Relaxed structures from a DFT study of an O vacancy holding one H in amorphous In-Ga-Zn oxide (In:Ga:Zn = 1:2:1)

They can include metastable forms and reference structures, such as a clean host or a free molecule. Learned potentials proposed many of the starting structures, and made any amorphous part.

A periodic cell (Ga36HIn18O98Zn18, charge +1), relaxed in r2SCAN:
171
Lattice="12.9681 0 0 0 12.9681 0 0 0 12.9681" pbc="T T T"
O 12.907 1.597 0.064
Ga 5.843 10.717 0.097
Ga 1.236 6.276 0.245
Ga 11.468 8.475 0.187
O 2.705 7.533 0.253
O 12.766 4.916 0.425
O 5.234 5.258 0.501
O 11.702 10.332 0.451
O 2.175 12.796 0.517
O 6.901 9.272 0.679
Zn 2.629 3.376 0.786
O 9.742 8.303 0.85
Ga 8.682 9.862 0.803
In 10.99 1.57 0.893
O 0.033 7.677 0.866
H 3.873 2.232 1.031
O 4.696 11.909 1.033
O 7.214 11.771 1.126
O 7.693 3.666 1.161
Ga 9.222 6.55 1.221
O 2.289 5.176 1.345
Zn 3.815 6.409 1.416
O 1.842 10.155 1.376
Ga 0.888 0.792 1.485
O 9.087 1.123 1.581
Ga 6.571 5.048 1.735
O 7.517 6.594 1.849
Ga 0.015 4.081 2.05
O 11.938 12.875 1.988
Ga 0.843 8.828 2.091
O 1.248 2.568 2.179
Zn 6.392 8.175 2.232
O 6.314 1.477 2.348
O 11.423 3.079 2.288
O 9.503 10.751 2.289
Ga 11.362 11.089 2.3
Ga 6.031 12.606 2.302
Ga 7.936 2.274 2.394
O 10.456 5.878 2.356
In 2.937 11.622 2.42
Zn 4.445 1.983 2.607
O 4.636 7.543 2.75
O 12.281 9.534 2.923
O 1.269 12.756 3.02
O 4.291 0.117 3.307
O 1.78 7.843 3.319
O 6.199 4.643 3.466
O 0.521 4.71 3.75
O 8.785 3.037 3.84
O 3.646 3.219 3.818
O 7.31 8.82 3.825
Ga 12.618 0.123 3.945
Ga 10.646 2.861 3.949
Ga 3.487 8.436 3.863
O 3.625 10.313 3.932
O 6.706 11.832 3.859
Ga 10.646 6.111 4.111
In 8.392 10.644 4.117
In 1.681 2.979 4.291
Zn 0.708 6.61 4.3
O 11.578 11.534 4.357
O 11.177 1.216 4.502
Ga 4.836 4.272 4.676
Ga 11.652 9.428 4.674
O 11.841 7.364 4.757
O 11.026 4.406 4.945
O 0.84 1.232 5.092
In 7.745 4.357 5.096
O 9.087 6.393 5.117
Ga 7.633 7.647 5.147
O 9.851 9.385 5.108
In 5.121 12.336 5.069
O 6.041 3.187 5.585
O 3.336 8.284 5.727
O 6.752 6.152 5.839
Zn 10.463 12.745 5.763
Zn 3.05 10.205 5.896
O 4.07 5.279 6.032
O 1.598 11.473 6.069
Ga 1.926 0.333 6.227
O 12.667 9.446 6.249
O 8.751 11.511 6.163
In 12.636 4.507 6.319
O 0.855 6.357 6.279
O 3.719 0.279 6.45
O 1.556 3.587 6.35
O 4.903 10.749 6.643
O 6.143 0.419 6.69
O 9.387 1.205 6.694
Zn 2.759 6.707 6.657
O 7.62 8.697 6.694
Ga 9.18 9.726 6.877
O 8.817 4.134 6.955
Ga 5.48 5.854 7.138
In 12.332 7.595 7.131
Ga 0.11 11.047 7.051
In 9.367 6.237 7.26
O 11.589 12.045 7.281
In 5.542 2.438 7.404
Ga 9.996 2.719 7.397
O 11.857 2.831 7.424
Zn 5.853 9.197 7.374
O 10.252 8.154 7.638
In 8.006 0.021 7.66
O 11.421 5.672 7.66
Ga 4.946 12.27 7.773
O 1.202 0.652 7.931
Ga 2.474 3.922 7.895
O 5.194 7.423 8.01
O 5.983 4.478 8.195
O 3.723 2.633 8.394
O 2.695 5.689 8.412
Ga 0.102 2.025 8.571
O 9.189 10.344 8.666
O 0.957 10.946 8.765
O 7.004 1.964 8.865
Zn 10.61 11.765 8.871
O 6.494 12.126 8.946
O 3.747 11.934 9.143
O 9.712 3.082 9.25
O 1.247 3.345 9.238
In 7.718 3.995 9.166
O 12.742 8.22 9.154
Ga 1.983 12.456 9.184
Zn 10.745 4.784 9.35
O 8.956 5.786 9.311
O 5.936 9.505 9.461
O 9.226 12.94 9.509
In 10.361 8.672 9.737
Ga 5.417 7.77 9.824
O 12.191 1.45 10.104
Ga 0.267 9.823 10.052
Ga 2.948 5.986 10.214
In 7.765 10.405 10.252
O 11.434 10.477 10.261
Zn 4.781 10.862 10.356
In 6.502 0.692 10.483
In 3.264 2.494 10.467
Zn 12.73 6.799 10.54
O 3.657 7.679 10.451
O 2.004 0.629 10.602
In 10.093 1.522 10.617
O 11.964 4.966 10.732
O 8.541 8.504 10.653
O 4.058 4.617 10.792
O 6.327 6.646 10.921
Zn 0.642 4.046 11.145
Zn 8.321 6.66 11.099
O 7.105 4.062 11.232
O 1.402 6.023 11.265
O 4.72 1.255 11.371
O 11.394 7.86 11.441
O 1.486 9.62 11.389
Ga 0.375 0.8 11.452
O 6.469 11.61 11.474
O 12.957 11.979 11.647
O 7.988 1.487 11.749
Ga 5.601 5.112 11.656
Ga 3.031 8.722 11.915
O 1.979 3.012 11.986
O 4.374 9.978 12.027
Ga 11.164 11.374 11.955
O 10.505 0.151 12.232
O 9.179 10.845 12.209
O 10.135 2.998 12.294
Ga 8.3 3.337 12.431
Zn 11.026 4.822 12.483
O 9.238 5.649 12.544
Zn 3.842 0.315 12.741
Zn 1.194 11.06 12.804
In 8.509 12.807 12.962

A periodic cell (Ga36HIn18O98Zn18, charge +1), relaxed in HSE06:
171
Lattice="12.9681 0 0 0 12.9681 0 0 0 12.9681" pbc="T T T"
In 8.522 12.803 -0.001
O 12.904 1.582 0.058
Ga 5.843 10.722 0.094
Ga 1.233 6.284 0.245
O 2.702 7.538 0.231
Ga 11.465 8.487 0.189
O 12.762 4.927 0.432
O 5.248 5.259 0.495
O 11.68 10.34 0.465
O 2.184 12.805 0.508
O 6.903 9.295 0.706
Zn 2.619 3.386 0.767
Ga 8.687 9.866 0.815
In 10.994 1.567 0.891
O 0.031 7.691 0.864
O 9.746 8.313 0.861
H 3.888 2.222 1.037
O 4.698 11.904 1.044
O 7.203 11.798 1.109
O 7.676 3.645 1.154
Ga 9.22 6.563 1.232
O 2.295 5.186 1.325
Zn 3.82 6.419 1.39
O 1.827 10.166 1.384
Ga 0.9 0.8 1.473
O 9.086 1.144 1.559
Ga 6.576 5.04 1.735
O 7.511 6.588 1.843
Ga 0.018 4.076 2.042
O 11.919 12.884 1.996
Ga 0.827 8.842 2.095
O 1.253 2.571 2.169
Zn 6.392 8.171 2.248
O 11.426 3.076 2.279
O 9.488 10.755 2.309
Ga 11.348 11.099 2.314
Ga 6.036 12.594 2.313
O 6.325 1.462 2.397
Ga 7.938 2.273 2.403
O 10.429 5.891 2.386
In 2.93 11.617 2.427
Zn 4.453 1.967 2.641
O 4.624 7.543 2.745
O 12.271 9.547 2.933
O 1.258 12.751 2.995
O 4.297 0.093 3.321
O 1.759 7.843 3.311
O 6.202 4.62 3.462
O 0.535 4.707 3.729
O 8.792 3.048 3.84
O 3.645 3.213 3.836
O 7.33 8.804 3.836
Ga 12.616 0.135 3.931
Ga 10.656 2.874 3.944
Ga 3.466 8.423 3.853
O 3.595 10.293 3.913
O 6.706 11.814 3.866
Ga 10.642 6.116 4.132
In 8.386 10.628 4.133
In 1.68 2.996 4.288
Zn 0.694 6.606 4.3
O 11.579 11.552 4.357
O 11.198 1.24 4.513
Ga 4.839 4.274 4.675
Ga 11.648 9.426 4.68
O 11.836 7.372 4.763
O 11.055 4.412 4.941
O 0.879 1.232 5.06
In 7.739 4.34 5.108
O 9.854 9.401 5.126
In 5.151 12.367 5.082
O 9.1 6.4 5.158
Ga 7.643 7.638 5.161
O 6.034 3.194 5.602
O 3.318 8.277 5.715
O 6.748 6.139 5.81
Zn 10.471 12.751 5.766
Zn 3.062 10.207 5.873
O 4.08 5.284 6.026
O 1.595 11.469 6.076
Ga 1.928 0.323 6.215
O 8.736 11.504 6.174
O 1.544 3.605 6.347
In 12.629 4.509 6.341
O 0.836 6.359 6.285
O 12.651 9.448 6.257
O 3.718 0.263 6.447
O 4.914 10.762 6.629
O 6.137 0.44 6.701
O 9.374 1.198 6.695
Zn 2.75 6.699 6.653
O 7.619 8.695 6.695
O 8.834 4.131 6.942
Ga 9.173 9.722 6.889
Ga 0.107 11.047 7.049
Ga 5.491 5.852 7.124
In 12.33 7.602 7.137
In 9.391 6.224 7.275
O 11.588 12.04 7.282
In 5.549 2.458 7.423
Ga 9.988 2.707 7.398
O 11.846 2.833 7.435
Zn 5.853 9.202 7.372
In 7.997 0.015 7.654
O 11.429 5.676 7.67
O 10.251 8.148 7.66
Ga 4.932 12.273 7.768
O 1.2 0.652 7.915
Ga 2.462 3.917 7.897
O 5.206 7.416 8.001
O 6.012 4.487 8.184
O 3.727 2.648 8.399
O 2.693 5.678 8.416
Ga 0.096 2.012 8.567
O 9.181 10.34 8.679
O 0.945 10.953 8.765
O 6.986 1.976 8.883
Zn 10.603 11.765 8.871
O 6.478 12.14 8.937
O 12.748 8.226 9.149
O 3.737 11.924 9.133
O 9.702 3.071 9.247
O 1.231 3.338 9.224
In 7.718 3.991 9.181
Ga 1.98 12.455 9.169
O 8.953 5.768 9.302
Zn 10.743 4.764 9.353
O 5.946 9.491 9.459
O 9.227 12.959 9.486
In 10.37 8.688 9.742
Ga 5.423 7.757 9.81
Ga 0.267 9.825 10.049
O 12.183 1.44 10.098
Ga 2.954 5.978 10.215
In 7.764 10.377 10.261
O 11.435 10.487 10.264
Zn 4.79 10.854 10.345
O 3.669 7.669 10.446
In 6.495 0.678 10.474
In 3.267 2.48 10.465
Zn 12.729 6.804 10.543
O 1.985 0.638 10.575
In 10.092 1.514 10.611
O 11.958 4.973 10.733
O 8.561 8.502 10.655
O 4.066 4.614 10.792
O 6.332 6.637 10.908
Zn 0.651 4.058 11.122
Zn 8.327 6.656 11.101
O 7.116 4.06 11.241
O 1.405 6.024 11.26
Ga 0.369 0.79 11.444
O 4.717 1.241 11.355
O 11.416 7.9 11.436
O 1.504 9.632 11.369
O 6.477 11.588 11.457
O 7.969 1.455 11.748
Ga 5.608 5.109 11.654
O 12.956 11.975 11.655
Ga 3.039 8.723 11.899
O 1.985 3.013 11.964
O 4.377 9.979 12.022
Ga 11.169 11.375 11.965
O 10.502 0.152 12.225
O 9.178 10.85 12.224
O 10.111 2.985 12.282
Ga 8.273 3.275 12.434
Zn 11.017 4.811 12.482
O 9.263 5.688 12.556
Zn 3.871 0.341 12.783
Zn 1.228 11.069 12.79

A periodic cell (Ga36HIn18O98Zn18, charge -1), relaxed in r2SCAN:
171
Lattice="12.9681 0 0 0 12.9681 0 0 0 12.9681" pbc="T T T"
O 12.874 1.591 0.096
Ga 1.252 6.277 0.219
O 2.734 7.543 0.196
Ga 11.51 8.522 0.199
Ga 5.947 10.569 0.151
O 12.762 4.926 0.432
O 5.34 5.378 0.503
O 11.863 10.361 0.491
O 2.131 12.755 0.61
Zn 2.505 3.347 0.69
O 7.013 9.172 0.797
In 10.911 1.499 0.86
H 3.811 2.271 0.941
O 0.057 7.667 0.864
O 9.812 8.311 0.901
Ga 8.742 9.905 0.9
O 7.674 3.674 1.142
O 2.34 5.167 1.249
Ga 9.262 6.571 1.233
O 4.736 11.635 1.181
O 7.292 11.721 1.193
O 8.989 1.059 1.436
Zn 3.837 6.421 1.37
O 1.845 10.12 1.39
Ga 0.822 0.772 1.529
Ga 6.618 5.072 1.775
Ga 12.886 4.055 2.04
O 7.616 6.574 2.008
O 11.927 12.871 1.999
Ga 0.861 8.794 2.111
O 1.204 2.575 2.158
O 6.26 1.435 2.272
Ga 7.899 2.207 2.303
O 11.357 3.021 2.27
O 10.518 5.852 2.331
Zn 6.424 8.141 2.322
Ga 11.399 11.075 2.348
Ga 6.029 12.531 2.311
O 9.561 10.696 2.42
Zn 4.386 1.954 2.499
In 2.904 11.589 2.472
O 4.652 7.5 2.767
O 12.319 9.507 2.96
O 1.241 12.764 3.085
O 4.252 0.121 3.254
O 1.799 7.764 3.302
O 6.194 4.648 3.491
O 3.625 3.275 3.674
O 0.475 4.71 3.709
O 8.715 2.997 3.783
Ga 10.572 2.828 3.932
Ga 3.486 8.386 3.867
O 7.262 8.874 3.92
O 3.546 10.243 3.917
Ga 12.577 0.148 3.985
O 6.676 11.936 3.956
Ga 10.657 6.1 4.094
In 1.687 2.996 4.244
In 8.358 10.707 4.182
Zn 0.691 6.584 4.299
O 11.617 11.518 4.373
O 11.057 1.163 4.467
Ga 4.8 4.223 4.652
Ga 11.669 9.46 4.703
O 11.842 7.359 4.771
O 10.989 4.376 4.918
O 0.708 1.327 5.086
In 7.698 4.305 5.087
O 9.104 6.417 5.08
O 9.87 9.394 5.131
In 5.082 12.615 5.12
Ga 7.667 7.66 5.177
O 5.983 3.142 5.603
O 3.346 8.3 5.738
Zn 10.4 12.757 5.797
O 6.825 6.146 5.915
Zn 3.088 10.244 5.854
O 4.071 5.321 5.952
O 3.686 0.938 6.057
O 1.74 11.622 6.108
Ga 1.946 0.524 6.17
O 12.755 9.489 6.242
O 8.768 11.544 6.177
O 1.559 3.647 6.274
In 12.611 4.486 6.3
O 0.852 6.36 6.276
O 4.932 10.777 6.529
O 9.279 1.277 6.617
Zn 2.759 6.736 6.655
O 7.662 8.699 6.745
O 6.052 0.365 6.871
O 8.794 4.161 6.922
Ga 9.221 9.767 6.881
Ga 0.208 11.123 7.009
Ga 5.452 5.833 7.114
In 12.349 7.614 7.114
In 9.352 6.28 7.223
O 11.673 12.107 7.229
O 11.82 2.764 7.32
Zn 5.819 9.146 7.29
In 5.311 2.356 7.386
Ga 9.977 2.736 7.356
O 11.404 5.665 7.619
O 10.301 8.149 7.627
In 8.025 0.202 7.841
O 1.249 0.733 7.908
Ga 2.374 3.991 7.885
Ga 5.275 11.957 7.921
O 5.146 7.41 7.966
O 5.876 4.448 8.185
O 3.562 2.716 8.429
O 2.679 5.75 8.395
Ga 0.068 2.042 8.527
O 9.355 10.362 8.65
O 1.024 11.022 8.743
O 6.954 1.994 8.817
Zn 10.756 11.803 8.866
O 6.793 11.897 8.933
In 7.689 4.024 9.026
O 3.835 11.941 9.02
O 0.987 3.556 9.062
O 12.768 8.28 9.143
Ga 2.108 12.533 9.121
O 9.708 3.131 9.203
Zn 10.718 4.833 9.317
O 8.905 5.798 9.257
O 5.815 9.561 9.346
O 9.466 0.106 9.407
In 10.449 8.743 9.728
Ga 5.321 7.862 9.777
Ga 0.337 9.898 10.027
In 7.72 10.284 10.035
O 12.261 1.548 10.132
Ga 2.905 6.084 10.195
O 11.523 10.538 10.282
O 3.565 7.79 10.38
Zn 12.722 6.865 10.539
O 2.099 0.637 10.591
In 10.148 1.616 10.615
In 3.463 2.539 10.585
O 8.604 8.484 10.559
Zn 4.974 11.281 10.596
O 11.903 5.058 10.718
In 6.072 1.747 10.784
O 4.008 4.797 10.879
O 6.297 6.766 10.875
Zn 0.6 4.085 10.969
Zn 8.302 6.678 11.034
O 7.088 4.129 11.179
O 1.358 6.043 11.241
O 1.48 9.665 11.418
O 4.977 0.086 11.46
Ga 0.487 0.903 11.464
O 11.404 7.91 11.459
Ga 5.602 5.241 11.642
O 6.859 11.271 11.615
O 7.941 1.633 11.721
O 12.965 12.09 11.697
O 1.866 2.977 11.849
Ga 3.06 8.805 11.911
O 4.474 9.958 12.007
Ga 11.196 11.437 12.003
O 10.42 0.192 12.166
O 10.166 3.063 12.28
Ga 8.352 3.479 12.415
O 9.4 10.813 12.371
Zn 11.044 4.862 12.483
O 9.187 5.648 12.544
In 8.318 12.721 12.682
Zn 3.779 12.92 12.789
Zn 1.057 11.027 12.877

A periodic cell (Ga36HIn18O98Zn18, charge -1), relaxed in HSE06:
171
Lattice="12.9681 0 0 0 12.9681 0 0 0 12.9681" pbc="T T T"
O 12.871 1.583 0.084
Ga 5.956 10.579 0.146
Ga 1.245 6.286 0.218
O 2.728 7.548 0.178
Ga 11.51 8.539 0.205
O 12.747 4.938 0.433
O 5.347 5.374 0.497
O 11.867 10.373 0.504
O 2.129 12.757 0.6
Zn 2.503 3.357 0.682
O 7.018 9.202 0.831
In 10.914 1.498 0.854
H 3.819 2.258 0.946
O 0.056 7.68 0.866
O 9.824 8.335 0.928
Ga 8.748 9.917 0.922
O 7.664 3.66 1.138
O 2.336 5.178 1.235
Ga 9.263 6.597 1.247
O 4.739 11.63 1.192
O 7.282 11.75 1.178
Zn 3.839 6.432 1.348
O 8.986 1.094 1.403
O 1.835 10.129 1.405
Ga 0.826 0.775 1.517
Ga 6.622 5.067 1.77
Ga 12.884 4.055 2.027
O 7.607 6.572 2
O 11.916 12.885 2.002
O 1.198 2.576 2.148
Ga 0.848 8.806 2.119
O 6.271 1.429 2.321
Ga 7.902 2.209 2.316
O 11.352 3.025 2.258
Zn 6.424 8.142 2.339
Ga 6.03 12.527 2.318
O 10.492 5.874 2.366
O 9.551 10.717 2.442
Ga 11.391 11.088 2.363
Zn 4.393 1.948 2.528
In 2.9 11.589 2.474
O 4.638 7.508 2.761
O 12.308 9.518 2.968
O 1.232 12.759 3.063
O 4.255 0.105 3.264
O 1.78 7.773 3.306
O 6.193 4.623 3.482
O 3.615 3.264 3.699
O 0.483 4.71 3.685
O 8.722 3.006 3.79
Ga 10.582 2.843 3.926
Ga 3.47 8.385 3.861
O 7.283 8.862 3.934
O 3.526 10.236 3.908
Ga 12.581 0.16 3.977
O 6.673 11.916 3.955
Ga 10.653 6.111 4.12
In 1.673 3.014 4.236
In 8.354 10.695 4.197
Zn 0.678 6.581 4.301
O 11.625 11.534 4.37
O 11.079 1.189 4.479
Ga 4.799 4.226 4.649
Ga 11.668 9.462 4.709
O 11.84 7.366 4.782
O 11.016 4.383 4.917
O 0.744 1.325 5.062
In 7.685 4.287 5.099
O 9.12 6.429 5.13
O 9.877 9.4 5.143
In 5.102 12.614 5.12
Ga 7.675 7.652 5.194
O 5.972 3.144 5.607
O 3.338 8.294 5.729
Zn 3.092 10.243 5.845
Zn 10.404 12.761 5.798
O 6.806 6.133 5.868
O 4.074 5.314 5.956
O 3.697 0.878 6.08
O 1.728 11.611 6.109
Ga 1.953 0.505 6.158
O 8.769 11.537 6.169
O 1.54 3.666 6.267
In 12.602 4.493 6.323
O 0.834 6.365 6.284
O 12.739 9.493 6.252
O 4.933 10.785 6.526
O 9.274 1.267 6.633
Zn 2.751 6.731 6.65
O 7.66 8.699 6.747
O 6.061 0.378 6.871
O 8.804 4.155 6.913
Ga 9.217 9.764 6.881
Ga 0.204 11.122 7.015
Ga 5.465 5.826 7.1
In 12.346 7.623 7.12
In 9.379 6.265 7.243
O 11.675 12.108 7.231
O 11.814 2.771 7.334
Zn 5.815 9.149 7.293
In 5.328 2.367 7.393
Ga 9.972 2.73 7.356
O 11.413 5.666 7.635
O 10.304 8.14 7.646
In 8.018 0.204 7.85
O 1.254 0.733 7.895
Ga 2.371 3.996 7.872
Ga 5.263 11.976 7.906
O 5.165 7.395 7.962
O 5.915 4.446 8.164
O 3.576 2.741 8.411
O 2.672 5.748 8.398
Ga 0.078 2.038 8.518
O 9.354 10.362 8.645
O 1.019 11.03 8.747
O 6.942 1.989 8.83
Zn 10.747 11.806 8.862
O 6.787 11.878 8.906
O 3.833 11.94 9.009
O 0.996 3.546 9.054
In 7.691 4.012 9.051
O 12.77 8.288 9.141
Ga 2.111 12.536 9.112
O 9.7 3.118 9.201
Zn 10.712 4.816 9.325
O 8.901 5.778 9.251
O 5.812 9.543 9.346
O 9.465 0.12 9.399
In 10.457 8.762 9.728
Ga 5.329 7.84 9.77
Ga 0.335 9.904 10.028
In 7.709 10.266 10.009
O 12.268 1.543 10.121
Ga 2.905 6.084 10.195
O 11.522 10.55 10.283
O 3.578 7.781 10.378
Zn 12.713 6.873 10.547
O 8.614 8.488 10.531
O 2.09 0.65 10.571
In 10.174 1.609 10.601
In 3.457 2.564 10.567
Zn 4.978 11.245 10.58
O 11.898 5.063 10.72
In 6.023 1.694 10.768
O 4.023 4.806 10.864
O 6.306 6.756 10.871
Zn 0.602 4.096 10.959
Zn 8.317 6.685 11.045
O 7.104 4.126 11.19
O 1.358 6.051 11.237
O 1.496 9.678 11.402
O 4.991 0.03 11.465
Ga 0.487 0.89 11.455
O 11.422 7.956 11.457
Ga 5.615 5.234 11.641
O 6.892 11.239 11.606
O 7.877 1.588 11.723
O 12.963 12.087 11.697
O 1.88 2.995 11.835
Ga 3.067 8.805 11.898
O 4.481 9.951 12.013
Ga 11.201 11.441 12.014
O 10.418 0.199 12.156
O 10.124 3.051 12.254
Ga 8.299 3.361 12.415
O 9.418 10.827 12.409
Zn 11.015 4.861 12.478
O 9.225 5.724 12.558
In 8.325 12.707 12.672
Zn 3.794 12.901 12.801
Zn 1.066 11.024 12.874

A periodic cell (Ga36HIn18O98Zn18, charge +1), relaxed in r2SCAN:
171
Lattice="12.9681 0 0 0 12.9681 0 0 0 12.9681" pbc="T T T"
O 12.895 1.58 0.06
Ga 5.833 10.763 0.132
Zn 3.899 0.75 0.153
Ga 1.298 6.2 0.19
Ga 11.467 8.426 0.199
O 2.665 7.556 0.289
O 12.838 4.891 0.436
O 5.254 5.058 0.371
O 11.678 10.282 0.466
O 2.177 12.799 0.501
H 4.281 4.975 0.551
O 6.891 9.299 0.695
Zn 2.723 3.121 0.814
O 9.721 8.261 0.835
Ga 8.684 9.844 0.811
In 10.982 1.533 0.889
O 0.042 7.623 0.868
O 4.707 11.934 1.085
O 7.676 3.65 1.156
O 2.569 5.11 1.159
Ga 9.168 6.517 1.172
O 7.223 11.795 1.165
O 1.888 10.148 1.377
Ga 0.867 0.737 1.478
O 9.083 1.107 1.579
O 7.404 6.58 1.634
Ga 6.548 4.997 1.749
Zn 3.389 6.685 1.884
Ga -0.001 4.013 2.043
Ga 0.871 8.813 2.041
O 11.934 12.847 1.982
O 1.217 2.529 2.18
Zn 6.387 8.175 2.213
O 11.394 3.065 2.272
O 10.379 5.833 2.321
O 9.516 10.704 2.303
Ga 11.375 11.056 2.296
Ga 6.029 12.628 2.346
O 6.303 1.499 2.424
Zn 4.347 1.97 2.389
Ga 7.937 2.249 2.395
In 2.953 11.649 2.423
O 4.65 7.628 2.899
O 12.346 9.528 2.932
O 1.252 12.727 3.032
O 1.892 7.757 3.221
O 4.274 0.143 3.337
O 6.208 4.76 3.505
O 0.605 4.731 3.664
O 8.788 3.043 3.833
O 3.682 3.204 3.775
O 7.357 8.756 3.794
Ga 10.644 2.841 3.946
O 6.683 11.79 3.885
Ga 12.613 0.106 3.95
Ga 3.495 8.546 3.994
O 3.602 10.393 4.022
Ga 10.668 6.096 4.061
In 8.381 10.622 4.119
In 1.72 2.969 4.265
Zn 0.713 6.614 4.278
O 11.57 11.512 4.356
O 11.16 1.19 4.495
Ga 4.838 4.248 4.668
O 11.861 7.358 4.693
Ga 11.655 9.422 4.666
O 11.089 4.399 4.896
O 0.83 1.252 5.08
In 7.768 4.352 5.106
O 9.126 6.378 5.078
O 9.854 9.371 5.114
In 5.081 12.322 5.076
Ga 7.682 7.645 5.164
O 6.055 3.216 5.609
O 3.234 8.336 5.81
Zn 10.438 12.718 5.757
O 4.137 5.358 5.982
O 6.913 6.147 6.013
Zn 3.02 10.265 6.012
O 1.541 11.488 6.064
Ga 1.899 0.341 6.22
O 12.657 9.427 6.25
O 8.745 11.505 6.168
O 1.594 3.611 6.32
In 12.654 4.492 6.319
O 0.848 6.356 6.253
O 3.686 0.249 6.476
O 6.119 0.414 6.692
O 9.378 1.181 6.695
Zn 2.755 6.682 6.659
O 7.609 8.746 6.669
O 4.889 10.742 6.682
O 8.854 4.1 6.947
Ga 9.186 9.734 6.885
In 12.328 7.582 7.135
Ga 0.075 11.035 7.057
Ga 5.506 5.849 7.168
In 9.353 6.22 7.239
O 11.552 12.02 7.288
In 5.533 2.423 7.41
Ga 10.025 2.678 7.392
O 11.876 2.805 7.4
Zn 5.865 9.209 7.411
O 11.425 5.656 7.645
O 10.243 8.133 7.633
In 7.983 0.018 7.674
Ga 4.931 12.272 7.796
O 1.172 0.634 7.922
Ga 2.458 3.884 7.909
O 5.195 7.425 8.03
O 5.964 4.464 8.245
O 3.71 2.601 8.396
O 2.694 5.662 8.392
Ga 0.082 1.99 8.584
O 9.184 10.32 8.684
O 7.018 1.942 8.847
O 0.942 10.925 8.759
Zn 10.595 11.748 8.893
O 6.465 12.141 8.97
In 7.762 3.955 9.101
O 9.748 3.057 9.241
O 1.213 3.332 9.226
O 12.737 8.208 9.161
O 3.726 11.917 9.157
Ga 1.967 12.439 9.172
Zn 10.765 4.771 9.341
O 8.972 5.761 9.292
O 5.941 9.517 9.493
O 9.206 12.915 9.518
In 10.358 8.652 9.738
Ga 5.424 7.786 9.841
O 12.161 1.413 10.103
Ga 0.269 9.815 10.065
Ga 2.953 5.978 10.185
In 7.777 10.396 10.293
O 11.431 10.452 10.273
Zn 4.786 10.9 10.4
In 6.48 0.713 10.509
In 3.249 2.423 10.479
Zn 12.727 6.785 10.54
O 3.672 7.655 10.484
O 1.95 0.635 10.562
In 10.071 1.497 10.626
O 4.034 4.583 10.748
O 11.976 4.946 10.737
O 8.54 8.473 10.655
O 6.34 6.626 10.903
Zn 0.649 4.01 11.133
Zn 8.34 6.623 11.068
O 7.159 4.03 11.173
O 1.412 6.011 11.235
O 4.72 1.271 11.412
O 11.381 7.819 11.449
O 1.516 9.618 11.38
Ga 0.35 0.766 11.455
Ga 5.637 5.032 11.459
O 6.493 11.624 11.502
O 8.009 1.5 11.746
O 12.96 11.941 11.664
Ga 3.053 8.72 11.936
O 1.984 3.007 11.992
O 4.396 9.964 12.05
Ga 11.171 11.34 11.976
O 10.498 0.116 12.234
O 9.172 10.819 12.212
O 10.167 2.981 12.303
Ga 8.348 3.382 12.43
Zn 11.068 4.792 12.493
O 9.235 5.568 12.514
Zn 1.325 11.095 12.764
In 8.49 12.795 12.948
